Relaxed point defects in Nb2C (P-31m)

Each is one defect in a periodic cell, named by the atoms that it adds and removes. Nearby atoms may have rearranged, and its site needn't be the most stable one. Unless it was free, the lattice is the bulk crystal's, which may come from another functional.

Zr in place of one Nb atom (C18Nb35Zr), relaxed in r2SCAN:
54
Lattice="0 9.4071 0 8.1468 -4.7036 0 0 0 -9.8971" pbc="T T T"
C 5.421 0 -9.892
Nb 7.227 -3.106 -8.679
Nb 4.525 -1.597 -8.651
Zr 1.82 0 -8.679
Nb 7.264 0 -8.662
Nb 4.525 1.597 -8.651
Nb 7.227 3.106 -8.679
Nb 4.557 4.704 -8.665
Nb 1.804 3.134 -8.649
Nb 1.804 6.273 -8.649
C 5.445 -3.141 -7.42
C 2.741 1.606 -7.387
C 0.002 3.133 -7.419
C 5.445 3.141 -7.42
C 0.002 6.274 -7.419
C 2.741 7.801 -7.387
Nb 6.357 -1.588 -6.18
Nb 3.608 0 -6.174
Nb 0.939 1.604 -6.162
Nb 6.357 1.588 -6.18
Nb 3.66 3.13 -6.165
Nb 0.881 4.704 -6.177
Nb 6.343 4.704 -6.194
Nb 3.66 6.277 -6.165
Nb 0.939 7.804 -6.162
C 0.008 0 -4.946
C 5.434 0 -4.947
C 2.713 4.704 -4.941
Nb 7.223 -3.116 -3.72
Nb 4.507 -1.589 -3.722
Nb 1.83 0 -3.716
Nb 7.26 0 -3.715
Nb 4.507 1.589 -3.722
Nb 1.795 3.119 -3.713
Nb 7.223 3.116 -3.72
Nb 4.546 4.704 -3.714
Nb 1.795 6.288 -3.713
C 5.419 -3.129 -2.48
C 8.137 -1.567 -2.477
C 2.704 1.57 -2.482
C 8.137 1.567 -2.477
C 5.419 3.129 -2.48
C 2.704 7.837 -2.482
Nb 3.63 0 -1.286
Nb 6.34 -1.587 -1.235
Nb 0.899 1.587 -1.25
Nb 6.34 1.587 -1.235
Nb 3.619 3.11 -1.23
Nb 0.876 4.704 -1.233
Nb 6.283 4.704 -1.248
Nb 3.619 6.297 -1.23
Nb 0.899 7.821 -1.25
C 2.714 4.704 -0.001
C 8.09 4.704 -0.042
